Relaxed structures from a DFT study of Al on Ru's site at the basal ⟨a⟩ edge dislocation in Ru (P63/mmc)

They can include metastable forms and reference structures, such as a clean host or a free molecule. Learned potentials proposed many of the starting structures, and made any amorphous part.

The defect in the perfect supercell (AlRu255), relaxed in PBEsol with the first 18 atoms held:
256
Lattice="21.528 0 0 10.764 16.9908 0 0 0 9.3219" pbc="T T T"
Ru 9.419 6.372 0.775
Ru 12.11 6.372 0.775
Ru 20.183 10.619 0.775
Ru 22.874 10.619 0.775
Ru 10.764 0 1.555
Ru 10.764 4.248 1.555
Ru 21.528 12.743 1.555
Ru 10.764 2.124 3.106
Ru 21.528 14.867 3.106
Ru 9.419 6.372 5.436
Ru 12.11 6.372 5.436
Ru 20.183 10.619 5.436
Ru 22.874 10.619 5.436
Ru 10.764 0 6.216
Ru 10.764 4.248 6.216
Ru 21.528 12.743 6.216
Ru 10.764 2.124 7.767
Ru 21.528 14.867 7.767
Ru 4.037 2.127 0.771
Ru 6.728 2.122 0.775
Ru 9.417 2.123 0.774
Ru 12.11 2.123 0.775
Ru 14.8 2.122 0.775
Ru 17.492 2.126 0.772
Ru 20.181 2.156 0.772
Ru 22.876 2.155 0.772
Ru 4.039 6.374 0.774
Ru 6.728 6.372 0.774
Ru 14.801 6.371 0.774
Ru 17.491 6.373 0.773
Ru 20.183 6.374 0.775
Ru 22.874 6.374 0.775
Ru 6.726 10.617 0.773
Ru 9.419 10.617 0.774
Ru 12.11 10.616 0.774
Ru 14.803 10.616 0.774
Ru 17.492 10.619 0.774
Ru 25.565 10.619 0.774
Ru 9.418 14.836 0.771
Ru 12.111 14.836 0.772
Ru 14.801 14.864 0.772
Ru 17.493 14.869 0.775
Ru 20.181 14.868 0.775
Ru 22.874 14.867 0.774
Ru 25.564 14.869 0.776
Ru 28.255 14.863 0.772
Al 0.002 0 1.553
Ru 2.71 0 1.56
Ru 5.37 0.001 1.552
Ru 8.076 0 1.554
Ru 13.455 -0.001 1.554
Ru 16.16 -0.001 1.553
Ru 18.821 -0.001 1.559
Ru 5.384 4.249 1.554
Ru 8.075 4.246 1.554
Ru 13.455 4.245 1.554
Ru 16.146 4.249 1.554
Ru 21.529 4.236 1.552
Ru 2.697 4.256 1.554
Ru 18.833 4.256 1.555
Ru 5.383 8.496 1.554
Ru 8.074 8.492 1.555
Ru 10.765 8.505 1.554
Ru 13.456 8.491 1.554
Ru 16.147 8.495 1.554
Ru 18.838 8.499 1.554
Ru 21.529 8.486 1.555
Ru 24.22 8.499 1.555
Ru 8.069 12.733 1.555
Ru 13.462 12.734 1.554
Ru 16.148 12.742 1.554
Ru 18.84 12.744 1.554
Ru 24.219 12.744 1.554
Ru 26.91 12.741 1.554
Ru 10.766 12.755 1.553
Ru 2.689 2.122 3.102
Ru 5.382 2.126 3.105
Ru 8.072 2.125 3.104
Ru 13.456 2.124 3.105
Ru 16.147 2.125 3.105
Ru 18.84 2.122 3.103
Ru 21.529 2.154 3.105
Ru 5.383 6.372 3.104
Ru 8.073 6.372 3.104
Ru 10.765 6.368 3.104
Ru 13.456 6.371 3.105
Ru 16.146 6.371 3.104
Ru 18.838 6.367 3.103
Ru 21.529 6.374 3.104
Ru 24.219 6.367 3.103
Ru 8.074 10.624 3.104
Ru 10.764 10.616 3.104
Ru 13.455 10.624 3.103
Ru 16.147 10.62 3.104
Ru 18.837 10.62 3.105
Ru 21.528 10.622 3.104
Ru 24.219 10.619 3.104
Ru 26.91 10.619 3.105
Ru 10.765 14.835 3.106
Ru 13.453 14.868 3.103
Ru 16.146 14.866 3.104
Ru 18.837 14.867 3.104
Ru 24.22 14.866 3.104
Ru 26.911 14.865 3.106
Ru 29.604 14.868 3.103
Ru 1.364 0.001 3.893
Ru 4.038 0 3.884
Ru 6.729 0 3.884
Ru 9.418 0 3.885
Ru 12.112 -0.001 3.885
Ru 14.801 0 3.884
Ru 17.493 -0.001 3.884
Ru 20.167 -0.001 3.892
Ru 4.036 4.245 3.883
Ru 6.729 4.248 3.884
Ru 9.419 4.247 3.885
Ru 12.11 4.247 3.885
Ru 14.801 4.246 3.884
Ru 17.493 4.245 3.882
Ru 20.179 4.257 3.886
Ru 22.879 4.257 3.886
Ru 6.729 8.495 3.884
Ru 9.419 8.491 3.884
Ru 12.111 8.491 3.884
Ru 14.801 8.495 3.884
Ru 17.493 8.495 3.884
Ru 20.183 8.499 3.884
Ru 22.875 8.499 3.884
Ru 25.565 8.495 3.884
Ru 9.415 12.733 3.885
Ru 12.115 12.734 3.886
Ru 14.801 12.745 3.883
Ru 17.492 12.744 3.884
Ru 20.183 12.744 3.886
Ru 22.875 12.744 3.885
Ru 25.565 12.743 3.885
Ru 28.258 12.745 3.884
Ru 1.348 2.129 5.433
Ru 4.036 2.124 5.434
Ru 6.728 2.124 5.434
Ru 9.418 2.124 5.435
Ru 12.11 2.123 5.436
Ru 14.8 2.123 5.434
Ru 17.493 2.124 5.433
Ru 20.182 2.129 5.433
Ru 4.038 6.372 5.435
Ru 6.728 6.371 5.434
Ru 14.801 6.37 5.434
Ru 17.491 6.372 5.434
Ru 20.182 6.375 5.436
Ru 22.875 6.375 5.436
Ru 6.727 10.618 5.434
Ru 9.418 10.616 5.435
Ru 12.111 10.616 5.436
Ru 14.802 10.618 5.434
Ru 17.492 10.62 5.434
Ru 25.565 10.62 5.434
Ru 9.418 14.861 5.433
Ru 12.111 14.861 5.433
Ru 14.801 14.866 5.434
Ru 17.493 14.867 5.435
Ru 20.182 14.868 5.436
Ru 22.873 14.868 5.436
Ru 25.564 14.867 5.434
Ru 28.257 14.867 5.434
Ru 0.001 0 6.21
Ru 2.678 -0.001 6.215
Ru 5.386 -0.001 6.216
Ru 8.074 0 6.215
Ru 13.456 -0.001 6.215
Ru 16.145 -0.001 6.215
Ru 18.852 0 6.215
Ru 5.383 4.247 6.215
Ru 8.074 4.248 6.216
Ru 13.455 4.248 6.215
Ru 16.146 4.247 6.215
Ru 18.837 4.249 6.214
Ru 21.529 4.247 6.215
Ru 2.693 4.25 6.214
Ru 5.383 8.495 6.215
Ru 8.074 8.495 6.215
Ru 10.765 8.494 6.216
Ru 13.457 8.494 6.215
Ru 16.147 8.495 6.215
Ru 18.838 8.495 6.215
Ru 21.529 8.497 6.217
Ru 24.221 8.496 6.215
Ru 8.073 12.741 6.214
Ru 10.765 12.743 6.215
Ru 13.457 12.741 6.215
Ru 16.148 12.743 6.215
Ru 18.838 12.742 6.216
Ru 24.22 12.743 6.215
Ru 26.911 12.743 6.215
Ru 2.692 2.126 7.763
Ru 5.382 2.124 7.764
Ru 8.072 2.124 7.765
Ru 13.455 2.123 7.765
Ru 16.147 2.123 7.765
Ru 18.837 2.126 7.764
Ru 21.528 2.122 7.766
Ru 5.382 6.372 7.765
Ru 8.073 6.371 7.765
Ru 10.765 6.372 7.766
Ru 13.455 6.37 7.766
Ru 16.146 6.372 7.765
Ru 18.836 6.375 7.764
Ru 21.529 6.367 7.766
Ru 24.22 6.375 7.764
Ru 8.072 10.615 7.764
Ru 10.764 10.623 7.766
Ru 13.456 10.615 7.764
Ru 16.147 10.619 7.765
Ru 18.837 10.62 7.766
Ru 21.529 10.619 7.766
Ru 24.219 10.62 7.766
Ru 26.91 10.619 7.765
Ru 10.765 14.868 7.766
Ru 13.457 14.864 7.764
Ru 16.146 14.866 7.765
Ru 18.837 14.867 7.765
Ru 24.22 14.867 7.766
Ru 26.912 14.867 7.765
Ru 29.601 14.864 7.764
Ru 1.347 -0.001 8.527
Ru 4.035 -0.001 8.545
Ru 6.728 0 8.544
Ru 9.417 0.001 8.545
Ru 12.112 -0.001 8.546
Ru 14.802 -0.001 8.544
Ru 17.496 -0.001 8.545
Ru 20.184 -0.001 8.526
Ru 4.038 4.248 8.545
Ru 6.727 4.248 8.546
Ru 9.419 4.247 8.546
Ru 12.11 4.247 8.546
Ru 14.802 4.247 8.545
Ru 17.491 4.247 8.545
Ru 20.183 4.258 8.539
Ru 22.875 4.257 8.54
Ru 6.728 8.494 8.545
Ru 9.42 8.491 8.546
Ru 12.11 8.491 8.546
Ru 14.803 8.494 8.546
Ru 17.492 8.496 8.546
Ru 20.184 8.499 8.546
Ru 22.874 8.499 8.546
Ru 25.566 8.497 8.545
Ru 9.419 12.732 8.539
Ru 12.111 12.733 8.54
Ru 14.802 12.743 8.546
Ru 17.492 12.743 8.546
Ru 20.184 12.744 8.546
Ru 22.874 12.744 8.546
Ru 25.566 12.742 8.546
Ru 28.256 12.743 8.545
